Relaxed point defects in Cu2CdSiS4 (I-42m)

Each is one defect in a periodic cell, named by the atoms that it adds and removes. Nearby atoms may have rearranged, and its site needn't be the most stable one. Unless it was free, the lattice is the bulk crystal's, which may come from another functional.

S in place of one Si atom (Cd6Cu12S25Si5, charge +2), relaxed in r2SCAN:
48
Lattice="2.7281 -8.1844 -5.1262 2.7281 8.1844 -5.1262 8.1844 -2.7281 5.1262" pbc="T T T"
Cu 5.422 -2.745 -7.722
S 4.264 -1.223 -6.583
S 6.693 1.161 -6.615
S 9.731 -1.212 -6.463
S 4.259 4.238 -6.462
S 6.646 -4.234 -6.429
Si 5.448 -5.441 -5.116
Cd 8.187 -2.69 -5.113
S 5.437 0.05 -5.096
Cd 2.744 2.737 -5.093
Si 5.455 5.431 -5.134
S 6.662 -6.618 -3.79
S 9.717 -4.253 -3.794
S 4.266 -4.225 -3.808
S 12.1 -1.177 -3.81
S 9.692 1.197 -3.834
S 6.643 4.226 -3.812
S 4.274 6.634 -3.817
S 6.636 -1.136 -3.696
S 4.227 1.185 -3.618
Cu 5.526 -8.169 -2.603
Cu 2.786 -5.467 -2.562
Cu 8.203 -5.458 -2.577
Cu 10.935 -2.772 -2.571
Cu 5.517 -2.715 -2.564
Cu 10.908 2.698 -2.582
Cu 8.172 5.421 -2.58
Cu 2.661 0.016 -2.516
Cu 8.205 -0.025 -2.532
Cu 5.412 2.734 -2.527
S 9.373 -6.996 -1.338
S 7.014 -3.913 -1.348
S 3.917 -1.553 -1.324
S 9.405 -1.534 -1.322
S 6.984 1.535 -1.295
S 1.514 1.557 -1.31
S 9.384 3.904 -1.338
Si 8.18 -8.177 -0.01
Cd 5.444 -5.455 -0.049
Cd 10.887 -5.445 -0.027
Si 8.179 -2.714 0.008
Cd 5.449 -0.025 0.015
Si 8.196 2.743 0.004
Cd 10.886 5.441 0.002
S 9.367 -3.926 1.321
S 6.983 -1.549 1.336
S 9.352 1.522 1.35
Cu 8.164 -0.017 2.569

S in place of one Si atom (Cd6Cu12S25Si5, charge +1, atomic moments summing to 0.8 μB), loosely relaxed in r2SCAN:
48
Lattice="2.7281 -8.1844 -5.1262 2.7281 8.1844 -5.1262 8.1844 -2.7281 5.1262" pbc="T T T"
Cu 5.421 -2.743 -7.729
S 6.729 1.219 -6.674
S 4.23 -1.234 -6.616
S 9.724 -1.206 -6.466
S 4.254 4.233 -6.454
S 6.641 -4.221 -6.435
Si 5.45 -5.435 -5.127
Cd 8.158 -2.663 -5.097
Cd 13.614 -2.741 -5.096
S 5.444 0.047 -5.068
Cd 2.767 2.706 -5.068
Si 5.451 5.422 -5.125
S 6.681 -6.615 -3.831
S 9.701 -4.26 -3.824
S 4.276 -4.206 -3.827
S 12.092 -1.167 -3.802
S 9.692 1.195 -3.828
S 6.652 4.229 -3.809
S 4.276 6.628 -3.811
S 6.643 -1.173 -3.643
S 4.207 1.21 -3.567
Cu 5.532 -8.169 -2.637
Cu 8.202 -5.458 -2.574
Cu 2.784 -5.431 -2.598
Cu 10.902 -2.764 -2.591
Cu 10.908 2.695 -2.577
Cu 8.181 5.427 -2.577
Cu 5.493 -2.735 -2.522
Cu 2.657 -0.004 -2.5
Cu 8.228 -0.04 -2.528
Cu 5.427 2.752 -2.514
S 9.368 -6.995 -1.334
S 7.015 -3.93 -1.325
S 3.906 -1.559 -1.311
S 9.414 -1.547 -1.302
S 1.503 1.55 -1.297
S 7.002 1.535 -1.316
S 9.391 3.91 -1.334
Cd 5.423 -5.484 -0.062
Cd 10.905 -5.422 -0.06
Si 8.174 -8.177 -0.01
Si 8.184 -2.727 0.016
Cd 5.463 -0.02 -0.01
Si 8.197 2.738 -0.003
S 9.371 -3.94 1.324
S 6.986 -1.546 1.331
S 9.352 1.514 1.331
Cu 8.162 -0.013 2.572

Cu in place of one S atom (Cd6Cu13S23Si6, charge +1), relaxed in r2SCAN:
48
Lattice="2.7281 -8.1844 -5.1262 2.7281 8.1844 -5.1262 8.1844 -2.7281 5.1262" pbc="T T T"
Cu 5.437 -2.746 -7.672
Cu 6.552 1.138 -6.843
S 6.643 -4.291 -6.46
S 9.697 -1.253 -6.411
S 4.297 -1.19 -6.443
S 4.208 4.241 -6.419
Cd 8.056 2.595 -5.279
Si 5.441 -5.474 -5.152
Cd 8.129 -2.768 -5.066
Si 5.496 0.04 -5.132
Si 10.89 0.003 -5.131
Si 5.458 5.431 -5.134
S 6.655 -6.612 -3.779
S 9.725 -4.263 -3.785
S 4.296 -4.244 -3.79
S 6.64 -1.177 -3.78
S 12.069 -1.216 -3.781
S 4.258 1.175 -3.793
S 9.67 1.199 -3.845
S 6.648 4.208 -3.848
S 4.255 6.631 -3.785
Cu 5.7 -8.333 -2.777
Cu 2.56 -5.199 -2.814
Cu 2.71 -0.018 -2.582
Cu 8.189 -0.001 -2.565
Cu 5.455 2.709 -2.585
Cu 10.88 2.688 -2.586
Cu 8.133 5.409 -2.572
Cu 8.209 -5.434 -2.543
Cu 10.903 -2.769 -2.482
Cu 5.48 -2.706 -2.534
S 9.365 -7.022 -1.339
S 6.958 -3.951 -1.315
S 9.343 -1.556 -1.319
S 3.895 -1.543 -1.331
S 1.515 1.509 -1.325
S 6.982 1.529 -1.323
S 9.358 3.894 -1.335
Cd 10.884 -5.448 -0.02
Si 8.152 -2.749 0.008
Cd 5.457 -0.016 -0.007
Si 8.171 2.715 0.012
Cd 10.875 5.425 -0.019
Cd 10.858 -0.05 0.051
S 9.353 -3.942 1.329
S 6.954 -1.569 1.334
S 9.356 1.526 1.347
Cu 8.163 -0.038 2.547

Cu in place of one S atom (Cd6Cu13S23Si6, charge -1), relaxed in r2SCAN:
48
Lattice="2.7281 -8.1844 -5.1262 2.7281 8.1844 -5.1262 8.1844 -2.7281 5.1262" pbc="T T T"
Cd 5.515 -0.063 -10.12
Cu 5.441 -2.656 -7.675
Cu 6.402 1.145 -6.691
S 6.652 -4.247 -6.503
S 4.053 -1.373 -6.367
S 9.759 -1.265 -6.427
S 4.267 4.281 -6.345
Si 5.501 -5.447 -5.157
Si 5.235 0.047 -5.206
Cd 8.075 -2.665 -5.087
Si 10.912 -0.051 -5.08
Cd 2.747 2.709 -5.032
Si 5.538 5.438 -5.015
S 6.796 -6.627 -3.941
S 6.763 4.13 -3.919
S 4.369 -4.237 -3.783
S 9.708 -4.217 -3.84
S 6.55 -1.116 -3.827
S 9.746 1.176 -3.798
S 12.136 -1.215 -3.717
S 4.14 1.142 -3.662
S 4.395 6.7 -3.643
Cu 2.603 -5.14 -2.773
Cu 8.218 -5.431 -2.561
Cu 8.161 -0.01 -2.612
Cu 5.451 2.753 -2.631
Cu 8.174 5.368 -2.613
Cu 10.892 -2.759 -2.494
Cu 5.493 -2.659 -2.524
Cu 10.913 2.671 -2.513
Cu 5.704 -7.979 -2.443
Cu 2.634 -0.031 -2.444
S 7.03 1.595 -1.378
S 9.333 -7.046 -1.325
S 7.058 -3.848 -1.348
S 3.898 -1.543 -1.294
S 9.388 -1.474 -1.302
S 1.478 1.555 -1.255
S 9.43 3.946 -1.289
Cd 5.636 -5.901 -0.653
Cd 5.559 -0.03 -0.123
Si 8.212 -2.706 0.008
Si 8.188 2.761 -0.006
Cd 10.781 -5.579 0.108
S 6.994 -1.534 1.331
S 9.364 1.57 1.337
S 9.332 -3.918 1.378
Cu 8.187 0.011 2.556

Cu in place of one S atom (Cd6Cu13S23Si6, charge -3), relaxed in r2SCAN:
48
Lattice="2.7281 -8.1844 -5.1262 2.7281 8.1844 -5.1262 8.1844 -2.7281 5.1262" pbc="T T T"
Cu 5.28 -2.732 -7.695
S 6.678 -4.218 -6.594
S 9.587 -1.137 -6.625
Cu 6.376 1.238 -6.645
S 4.357 4.034 -6.548
S 4.093 -1.286 -6.388
Si 5.521 -5.383 -5.264
Cd 8.111 -2.63 -5.189
Si 10.738 -0.006 -5.174
Si 5.333 0.108 -5.135
Si 5.513 5.188 -5.122
Cd 2.792 2.707 -5.047
S 6.857 -6.52 -4.045
S 11.959 -1.238 -4.007
Cd 3.621 -7.691 -3.929
S 4.389 -4.157 -3.921
S 9.706 -4.199 -3.892
S 6.834 4.059 -3.882
S 4.271 6.241 -3.864
S 6.587 -1.172 -3.792
S 9.709 1.219 -3.751
S 4.087 1.071 -3.607
Cu 2.653 -5.326 -3.087
Cu 5.465 2.676 -2.663
Cu 8.222 -5.351 -2.598
Cu 10.936 -2.715 -2.585
Cu 8.176 -0.027 -2.591
Cu 5.5 -2.7 -2.517
Cu 8.171 5.331 -2.487
Cu 2.569 -0.09 -2.374
Cu 10.894 2.657 -2.413
Cu 5.802 -7.446 -2.305
S 9.245 -7.002 -1.375
S 7.055 -3.864 -1.309
S 3.868 -1.657 -1.303
S 9.413 -1.504 -1.285
S 6.984 1.526 -1.338
S 1.454 1.552 -1.219
S 9.482 3.963 -1.178
Cd 5.452 -5.752 -0.352
Cd 5.492 -0.13 -0.096
Cd 10.76 -5.533 -0.016
Si 8.214 -2.718 0.022
Si 8.199 2.757 -0.049
S 9.28 1.477 1.309
S 9.316 -3.961 1.382
S 6.971 -1.582 1.358
Cu 8.111 -0.025 2.617

Cu in place of one S atom (Cd6Cu13S23Si6, charge -2, atomic moments summing to 0.6 μB), relaxed in r2SCAN:
48
Lattice="2.7281 -8.1844 -5.1262 2.7281 8.1844 -5.1262 8.1844 -2.7281 5.1262" pbc="T T T"
Cu 5.386 -2.682 -7.672
Cu 6.279 1.009 -6.814
S 6.721 -4.195 -6.54
S 9.622 -1.169 -6.55
S 4.304 4.124 -6.491
S 4.194 -1.23 -6.358
Si 5.537 -5.374 -5.243
Si 10.754 0.038 -5.16
Cd 8.145 -2.643 -5.09
Si 5.529 5.255 -5.095
Si 5.421 0.094 -5.021
Cd 2.786 2.692 -5.024
Cd 3.352 -7.619 -4.215
S 6.799 -6.556 -3.982
S 4.372 -4.136 -3.933
S 9.604 1.29 -3.871
S 6.829 4.042 -3.926
S 9.742 -4.209 -3.832
S 11.891 -1.131 -3.835
S 4.393 6.418 -3.771
S 6.612 -1.194 -3.701
S 4.151 1.113 -3.583
Cu 2.692 -5.26 -2.969
Cu 5.575 -7.98 -2.708
Cu 8.226 -5.395 -2.604
Cu 8.226 -0.013 -2.571
Cu 5.509 2.714 -2.605
Cu 5.483 -2.745 -2.479
Cu 10.912 -2.747 -2.488
Cu 10.824 2.672 -2.464
Cu 8.171 5.316 -2.512
Cu 2.603 -0.107 -2.428
S 9.287 -7.022 -1.375
S 7.032 -3.936 -1.302
S 3.888 -1.626 -1.293
S 1.509 1.581 -1.285
S 7.049 1.55 -1.312
S 9.386 -1.518 -1.247
S 9.505 4.019 -1.156
Cd 5.305 -5.835 -0.56
Cd 10.779 -5.472 -0.061
Cd 5.513 -0.073 -0.094
Si 8.175 -2.751 0.032
Si 8.247 2.788 -0.018
S 9.352 1.53 1.346
S 9.312 -3.971 1.38
S 6.955 -1.581 1.352
Cu 8.144 -0.023 2.557

Cu in place of one Cd atom (Cd5Cu13S24Si6, charge -1), relaxed in r2SCAN:
48
Lattice="2.7281 -8.1844 -5.1262 2.7281 8.1844 -5.1262 8.1844 -2.7281 5.1262" pbc="T T T"
Cu 5.492 -2.689 -7.744
Cu 8.15 -0.038 -7.705
Cu 5.421 2.701 -7.718
S 6.596 -4.291 -6.472
S 9.718 -1.203 -6.463
S 4.272 4.267 -6.458
S 4.265 -1.196 -6.444
S 6.648 1.198 -6.432
Cd 8.161 -2.753 -5.162
Si 5.398 -5.504 -5.143
Si 10.958 -0.051 -5.12
Si 5.45 0.002 -5.118
Cd 8.174 2.73 -5.075
S 12.209 -1.286 -3.918
S 4.169 6.758 -3.916
S 6.633 -6.657 -3.807
S 4.253 -4.275 -3.801
S 9.72 -4.258 -3.808
S 6.65 -1.196 -3.798
S 4.25 1.19 -3.791
S 9.763 1.17 -3.798
S 6.618 4.308 -3.786
Cu 8.187 -5.475 -2.582
Cu 5.453 -2.742 -2.564
Cu 10.966 -2.703 -2.619
Cu 8.208 -0.006 -2.57
Cu 5.456 2.733 -2.557
Cu 2.682 0.036 -2.531
Cu 10.885 2.756 -2.521
Cu 8.23 5.419 -2.54
S 9.381 -7.015 -1.347
S 6.991 -3.939 -1.325
S 9.402 -1.555 -1.341
S 3.921 -1.525 -1.337
S 7.041 1.572 -1.339
S 1.428 1.428 -1.212
S 9.487 4.021 -1.219
Cd 10.9 -5.471 -0.007
Si 2.687 -2.668 0.011
Si 8.191 -2.731 -0.01
Cd 5.467 0.032 -0.026
Cd 10.908 0.019 -0.003
Si 8.243 2.783 -0.008
Cu 10.906 5.455 -0.004
S 9.375 -3.922 1.316
S 6.989 -1.536 1.296
S 9.369 1.536 1.342
Cu 8.225 -0.056 2.585

Cu in place of one Si atom (Cd6Cu13S24Si5, charge -3), relaxed in r2SCAN:
48
Lattice="2.7281 -8.1844 -5.1262 2.7281 8.1844 -5.1262 8.1844 -2.7281 5.1262" pbc="T T T"
Cd 5.437 0.006 -10.089
Cu 5.406 -2.755 -7.728
S 4.233 -1.217 -6.591
S 6.685 1.211 -6.589
S 9.712 -1.2 -6.462
S 6.625 -4.22 -6.436
S 4.249 4.24 -6.438
Cd 2.799 -2.629 -5.257
Cd 8.083 2.641 -5.242
Si 5.444 -5.41 -5.128
Cu 5.45 0 -5.14
Si 10.879 0.014 -5.133
Si 5.463 5.424 -5.126
Cd 8.064 -2.614 -5.026
Cd 2.839 2.634 -4.984
S 6.689 -6.649 -3.889
S 9.671 -4.263 -3.873
S 4.264 -4.211 -3.825
S 12.046 -1.146 -3.772
S 9.7 1.211 -3.811
S 6.669 4.253 -3.796
S 4.293 6.605 -3.787
S 6.674 -1.205 -3.658
S 4.249 1.212 -3.643
Cu 5.476 -8.16 -2.604
Cu 8.185 -5.47 -2.589
Cu 2.767 -5.441 -2.583
Cu 10.878 -2.771 -2.586
Cu 10.912 2.717 -2.559
Cu 5.528 -2.764 -2.531
Cu 8.231 -0.052 -2.545
Cu 2.705 0.044 -2.528
Cu 5.423 2.763 -2.535
S 7.037 1.565 -1.38
S 9.365 -6.99 -1.319
S 7.03 -3.974 -1.261
S 3.9 -1.583 -1.346
S 9.427 -1.549 -1.265
S 9.411 3.942 -1.291
S 1.469 1.538 -1.25
Cd 5.473 -0.001 -0.147
Si 8.223 -2.746 0.016
Si 8.175 2.73 -0.008
S 6.979 -1.53 1.292
S 9.346 1.494 1.271
S 9.389 -3.932 1.359
Cu 5.475 -2.731 2.562
Cu 8.167 -0.008 2.566

Cu in place of one Si atom (Cd6Cu13S24Si5, charge -2, atomic moments summing to 0.9 μB), relaxed in r2SCAN:
48
Lattice="2.7281 -8.1844 -5.1262 2.7281 8.1844 -5.1262 8.1844 -2.7281 5.1262" pbc="T T T"
Cd 5.44 0.007 -10.118
Cu 5.409 -2.757 -7.724
S 4.22 -1.227 -6.586
S 6.693 1.217 -6.589
S 9.709 -1.198 -6.46
S 6.637 -4.221 -6.445
S 4.253 4.232 -6.436
Cd 8.099 2.652 -5.229
Si 5.449 -5.418 -5.133
Cu 5.449 -0.003 -5.14
Si 10.883 0.012 -5.129
Si 5.459 5.421 -5.115
Cd 8.071 -2.61 -5.043
Cd 2.836 2.634 -5
S 6.69 -6.642 -3.884
S 9.671 -4.256 -3.866
S 4.269 -4.207 -3.838
S 12.06 -1.15 -3.773
S 9.703 1.21 -3.808
S 6.661 4.243 -3.792
S 4.287 6.613 -3.786
S 6.658 -1.18 -3.652
S 4.26 1.183 -3.643
Cu 5.488 -8.152 -2.611
Cu 8.188 -5.467 -2.585
Cu 2.778 -5.43 -2.594
Cu 10.879 -2.765 -2.59
Cu 10.917 2.714 -2.552
Cu 5.522 -2.75 -2.537
Cu 8.227 -0.052 -2.538
Cu 2.712 0.038 -2.517
Cu 5.416 2.739 -2.529
S 7.036 1.563 -1.36
S 9.36 -6.994 -1.324
S 7.021 -3.959 -1.283
S 3.896 -1.586 -1.335
S 9.424 -1.546 -1.275
S 1.481 1.539 -1.269
S 9.406 3.941 -1.297
Cd 10.954 -5.372 -0.121
Cd 5.469 -0.006 -0.123
Si 8.209 -2.742 0.016
Si 8.183 2.737 -0.003
S 6.977 -1.532 1.297
S 9.354 1.494 1.281
S 9.382 -3.929 1.354
Cu 5.467 -2.734 2.562
Cu 8.164 -0.007 2.567

Cd in place of one S atom (Cd7Cu12S23Si6, charge +2), relaxed in r2SCAN:
48
Lattice="2.7281 -8.1844 -5.1262 2.7281 8.1844 -5.1262 8.1844 -2.7281 5.1262" pbc="T T T"
Cu 5.432 -2.739 -7.683
Cd 6.762 1.329 -6.812
S 6.619 -4.29 -6.47
S 9.669 -1.274 -6.437
S 4.264 -1.225 -6.437
S 4.193 4.22 -6.436
Si 5.428 -5.48 -5.168
Si 10.875 -0.032 -5.167
Si 5.431 5.424 -5.166
Cd 8.121 -2.799 -5.085
Si 5.386 -0.069 -5.039
S 6.658 -6.6 -3.789
S 9.736 -4.253 -3.795
S 4.297 -4.248 -3.791
S 6.64 -1.21 -3.76
S 12.059 -1.239 -3.822
S 9.673 1.11 -3.798
S 4.216 1.152 -3.757
S 6.561 4.218 -3.797
S 4.229 6.618 -3.826
Cu 5.807 -8.436 -2.938
Cu 2.458 -5.111 -2.948
Cu 8.236 -5.449 -2.574
Cu 2.666 -0.032 -2.551
Cu 5.412 2.677 -2.558
Cu 10.871 2.672 -2.606
Cu 8.13 5.398 -2.587
Cu 10.913 -2.763 -2.49
Cu 5.46 -2.72 -2.529
Cu 8.141 -0.019 -2.519
S 9.34 -7.044 -1.362
S 7.031 -3.905 -1.374
S 9.341 3.869 -1.363
S 3.89 -1.555 -1.334
S 9.382 -1.529 -1.318
S 1.491 1.509 -1.325
S 6.956 1.527 -1.316
Cd 10.852 5.404 -0.069
Cd 10.842 -5.485 -0.027
Si 8.196 -2.713 -0.003
Cd 5.459 -0.031 -0.005
Si 8.163 2.707 0.008
Cd 10.857 -0.027 0.073
Cd 5.698 -5.213 0.263
S 9.344 -3.952 1.322
S 6.96 -1.582 1.329
S 9.344 1.531 1.353
Cu 8.16 -0.04 2.537

Cd in place of one S atom (Cd7Cu12S23Si6, charge -2), loosely relaxed in r2SCAN:
48
Lattice="2.7281 -8.1844 -5.1262 2.7281 8.1844 -5.1262 8.1844 -2.7281 5.1262" pbc="T T T"
Cu 5.363 -2.708 -7.652
Cd 6.611 1.206 -6.866
S 6.704 -4.222 -6.537
S 9.568 -1.178 -6.538
S 4.335 4.088 -6.485
S 4.09 -1.33 -6.349
Si 5.506 -5.404 -5.252
Si 10.671 0.063 -5.154
Cd 8.12 -2.679 -5.082
Si 5.359 -0.019 -5.083
Si 5.557 5.216 -5.097
Cd 2.805 2.717 -4.986
Cd 3.213 -7.707 -4.299
S 6.779 -6.58 -3.989
S 4.38 -4.144 -3.939
S 11.829 -1.125 -3.868
S 4.317 6.349 -3.853
S 9.732 -4.211 -3.825
S 9.646 1.322 -3.769
S 6.824 4.135 -3.778
S 6.611 -1.207 -3.711
S 4.18 1.094 -3.615
Cu 5.693 -8.321 -3.093
Cu 2.57 -5.164 -3.147
Cu 8.206 -5.404 -2.627
Cu 8.208 -0.007 -2.569
Cu 5.497 2.692 -2.591
Cu 5.484 -2.75 -2.481
Cu 10.911 -2.738 -2.487
Cu 2.637 -0.103 -2.435
Cu 10.872 2.682 -2.363
Cu 8.208 5.388 -2.417
S 9.217 -7.028 -1.38
S 7.127 -3.847 -1.338
S 3.899 -1.646 -1.293
S 1.493 1.563 -1.31
S 7.051 1.559 -1.301
S 9.426 -1.463 -1.236
S 9.522 4.037 -1.11
Cd 5.468 -5.536 -0.326
Cd 5.52 -0.082 -0.098
Cd 10.692 -5.54 -0.001
Si 8.228 -2.698 0.045
Si 8.244 2.79 0.003
S 9.308 -3.949 1.41
S 6.964 -1.564 1.358
S 9.326 1.513 1.357
Cu 8.113 -0.009 2.587

Cd in place of one S atom (Cd7Cu12S23Si6, charge +1, atomic moments summing to 0.6 μB), relaxed in r2SCAN:
48
Lattice="2.7281 -8.1844 -5.1262 2.7281 8.1844 -5.1262 8.1844 -2.7281 5.1262" pbc="T T T"
Cu 5.423 -2.742 -7.686
Cd 6.763 1.334 -6.723
S 6.626 -4.297 -6.495
S 4.165 -1.303 -6.436
S 9.665 -1.263 -6.416
S 4.219 4.228 -6.413
Si 5.437 -5.47 -5.171
Cd 8.09 -2.784 -5.08
Si 5.342 -0.1 -5.103
Si 10.863 -0.019 -5.14
Si 5.451 5.424 -5.119
Cd 2.71 2.692 -5.036
S 6.695 -6.601 -3.838
S 9.729 -4.253 -3.819
S 4.302 -4.234 -3.819
S 6.592 -1.234 -3.768
S 12.061 -1.228 -3.802
S 9.687 1.152 -3.796
S 6.605 4.228 -3.78
S 4.238 6.634 -3.794
S 4.206 1.123 -3.745
Cu 5.814 -8.398 -2.911
Cu 2.48 -5.108 -2.934
Cu 8.236 -5.45 -2.571
Cu 8.144 -0.044 -2.576
Cu 5.423 2.67 -2.573
Cu 10.882 2.676 -2.572
Cu 8.146 5.424 -2.577
Cu 10.895 -2.756 -2.507
Cu 5.451 -2.748 -2.497
Cu 2.673 -0.034 -2.516
S 9.327 -7.057 -1.362
S 7.081 -3.875 -1.37
S 9.357 3.892 -1.35
S 3.889 -1.565 -1.316
S 9.391 -1.5 -1.311
S 1.485 1.516 -1.312
S 6.987 1.524 -1.348
Cd 10.791 -5.511 -0.002
Cd 5.605 -5.304 0.045
Si 8.215 -2.703 0.004
Cd 5.479 -0.028 -0.044
Si 8.166 2.712 -0.009
Cd 10.861 5.415 -0.028
S 6.966 -1.565 1.32
S 9.342 1.528 1.333
S 9.342 -3.935 1.353
Cu 8.166 -0.033 2.535

Cd in place of one S atom (Cd7Cu12S23Si6, charge -1, atomic moments summing to 0.6 μB), loosely relaxed in r2SCAN:
48
Lattice="2.7281 -8.1844 -5.1262 2.7281 8.1844 -5.1262 8.1844 -2.7281 5.1262" pbc="T T T"
Cu 5.368 -2.726 -7.65
Cd 6.581 1.192 -6.84
S 6.711 -4.217 -6.53
S 9.592 -1.18 -6.526
S 4.302 4.117 -6.487
S 4.163 -1.27 -6.366
Si 5.513 -5.393 -5.244
Si 10.741 0.04 -5.176
Cd 8.124 -2.679 -5.069
Si 5.514 5.274 -5.123
Si 5.38 -0.017 -5.003
Cd 2.786 2.705 -4.99
Cd 3.203 -7.716 -4.387
S 6.783 -6.569 -3.974
S 4.356 -4.141 -3.943
S 9.739 -4.216 -3.831
S 11.868 -1.149 -3.836
S 9.63 1.255 -3.815
S 6.753 4.142 -3.812
S 4.311 6.408 -3.814
S 6.606 -1.234 -3.672
S 4.16 1.098 -3.598
Cu 2.573 -5.171 -3.102
Cu 5.69 -8.285 -3.037
Cu 8.235 -5.419 -2.618
Cu 5.484 2.687 -2.583
Cu 5.464 -2.78 -2.464
Cu 10.892 -2.757 -2.479
Cu 8.203 -0.03 -2.547
Cu 2.616 -0.108 -2.438
Cu 10.838 2.667 -2.429
Cu 8.179 5.362 -2.443
S 9.276 -7.033 -1.38
S 7.116 -3.877 -1.345
S 3.896 -1.625 -1.295
S 1.503 1.577 -1.315
S 7.058 1.567 -1.322
S 9.415 -1.49 -1.236
S 9.521 4.032 -1.141
Cd 5.488 -5.474 -0.243
Cd 5.534 -0.058 -0.104
Cd 10.74 -5.485 -0.038
Si 8.212 -2.713 0.048
Si 8.249 2.792 -0.011
S 9.337 1.522 1.347
S 9.306 -3.966 1.396
S 6.943 -1.582 1.352
Cu 8.13 -0.024 2.546

Cd in place of one Cu atom (Cd7Cu11S24Si6, charge +1), relaxed in r2SCAN:
48
Lattice="2.7281 -8.1844 -5.1262 2.7281 8.1844 -5.1262 8.1844 -2.7281 5.1262" pbc="T T T"
Cu 5.478 -2.732 -7.694
S 6.688 -4.272 -6.503
S 4.312 -1.169 -6.473
S 9.706 -1.208 -6.486
S 6.794 1.128 -6.314
S 4.122 4.349 -6.324
Si 5.495 -5.445 -5.183
Cd 8.177 -2.727 -5.131
Si 5.467 -0.03 -5.073
Si 5.457 5.497 -5.082
S 4.346 -4.118 -3.931
S 12.014 -1.346 -3.917
S 6.623 -6.629 -3.808
S 9.693 -4.274 -3.805
S 6.661 -1.21 -3.761
S 9.762 1.15 -3.774
S 4.276 1.183 -3.788
S 6.628 4.27 -3.794
S 4.256 6.682 -3.781
Cu 5.486 -8.195 -2.593
Cd 2.723 -5.457 -2.571
Cu 8.181 -5.477 -2.578
Cu 2.735 -0.006 -2.566
Cu 8.203 -0.011 -2.559
Cu 5.489 2.699 -2.569
Cu 10.871 -2.79 -2.521
Cu 5.49 -2.71 -2.496
S 1.545 1.551 -1.351
S 9.331 3.91 -1.351
S 9.371 -7.012 -1.345
S 7.008 -3.938 -1.32
S 3.909 -1.546 -1.322
S 9.382 -1.545 -1.318
S 7.002 1.512 -1.327
Cd 10.852 -5.371 -0.102
Si 8.155 -8.195 -0.048
Si 8.179 -2.723 0.007
Cd 5.446 0.007 0.004
Si 8.164 2.725 0.004
Cd 5.541 -5.403 0.12
Cd 10.827 -0.041 0.111
S 9.371 -3.913 1.338
S 6.981 -1.538 1.321
S 9.351 1.57 1.364
Cu 8.146 -5.417 2.537
Cu 5.448 -2.732 2.533
Cu 8.179 -0.014 2.545
Cd 8.223 -2.797 5.012

Cd in place of one Si atom (Cd7Cu12S24Si5, charge -2), loosely relaxed in r2SCAN:
48
Lattice="2.7281 -8.1844 -5.1262 2.7281 8.1844 -5.1262 8.1844 -2.7281 5.1262" pbc="T T T"
Cd 5.423 -0.007 -10.115
Cu 5.421 -2.799 -7.805
S 4.089 -1.347 -6.72
S 6.803 1.343 -6.706
S 9.721 -1.205 -6.472
S 6.614 -4.198 -6.445
S 4.26 4.249 -6.448
Cd 8.135 2.687 -5.174
Si 5.446 -5.398 -5.13
Cd 8.125 -2.66 -5.09
Cd 5.44 -0.016 -5.132
Si 10.879 0.011 -5.14
Si 5.463 5.429 -5.121
Cd 2.807 2.695 -5.038
S 6.703 -6.636 -3.911
S 9.656 -4.289 -3.889
S 4.281 -4.176 -3.829
S 12.042 -1.157 -3.784
S 9.717 1.21 -3.802
S 6.673 4.265 -3.792
S 4.289 6.614 -3.79
S 6.81 -1.334 -3.535
S 4.12 1.334 -3.523
Cu 5.532 -8.178 -2.652
Cu 2.729 -5.39 -2.657
Cu 10.814 -2.738 -2.654
Cu 8.181 -5.476 -2.593
Cu 8.291 -0.013 -2.494
Cu 10.912 2.722 -2.548
Cu 5.466 2.815 -2.499
Cu 5.501 -2.802 -2.445
Cu 2.657 0.021 -2.441
S 7.029 1.558 -1.388
S 9.348 -7.005 -1.34
S 3.906 -1.571 -1.324
S 9.402 3.932 -1.297
S 7.061 -3.99 -1.244
S 9.446 -1.558 -1.243
S 1.442 1.561 -1.223
Cd 10.903 -5.414 -0.087
Cd 5.492 -0.007 -0.122
Si 8.234 -2.75 0.036
Si 8.172 2.72 -0.02
S 6.984 -1.54 1.296
S 9.318 1.468 1.259
S 9.399 -3.932 1.386
Cu 5.488 -2.734 2.561
Cu 8.154 -0.02 2.568

Cd in place of one Si atom (Cd7Cu12S24Si5, charge -1, atomic moments summing to 0.9 μB), loosely relaxed in r2SCAN:
48
Lattice="2.7281 -8.1844 -5.1262 2.7281 8.1844 -5.1262 8.1844 -2.7281 5.1262" pbc="T T T"
Cd 5.427 -0.004 -10.126
Cu 5.421 -2.795 -7.793
S 4.079 -1.351 -6.724
S 6.803 1.352 -6.71
S 6.622 -4.197 -6.454
S 9.715 -1.206 -6.477
S 4.257 4.245 -6.448
Cd 8.142 2.69 -5.172
Si 5.447 -5.403 -5.136
Cd 8.133 -2.663 -5.095
Cd 5.441 -0.009 -5.149
Si 10.876 0.005 -5.141
Si 5.46 5.427 -5.118
Cd 2.803 2.707 -5.032
S 6.705 -6.631 -3.911
S 9.659 -4.288 -3.882
S 4.283 -4.17 -3.838
S 12.049 -1.158 -3.779
S 9.716 1.207 -3.802
S 6.668 4.257 -3.792
S 4.29 6.621 -3.787
S 6.802 -1.334 -3.543
S 4.124 1.324 -3.526
Cu 2.736 -5.376 -2.657
Cu 5.536 -8.166 -2.648
Cu 8.182 -5.474 -2.59
Cu 10.809 -2.734 -2.644
Cu 5.506 -2.796 -2.451
Cu 8.291 -0.036 -2.503
Cu 10.914 2.721 -2.548
Cu 5.464 2.794 -2.495
Cu 2.67 0.023 -2.437
S 7.038 1.547 -1.38
S 9.339 -7.007 -1.34
S 7.058 -3.983 -1.253
S 3.904 -1.576 -1.322
S 9.404 3.934 -1.299
S 9.45 -1.554 -1.242
S 1.446 1.56 -1.232
Cd 10.887 -5.421 -0.083
Cd 5.487 -0.012 -0.112
Si 8.225 -2.749 0.042
Si 8.178 2.724 -0.02
S 6.983 -1.538 1.3
S 9.315 1.474 1.271
S 9.4 -3.929 1.385
Cu 5.484 -2.738 2.56
Cu 8.149 -0.017 2.576
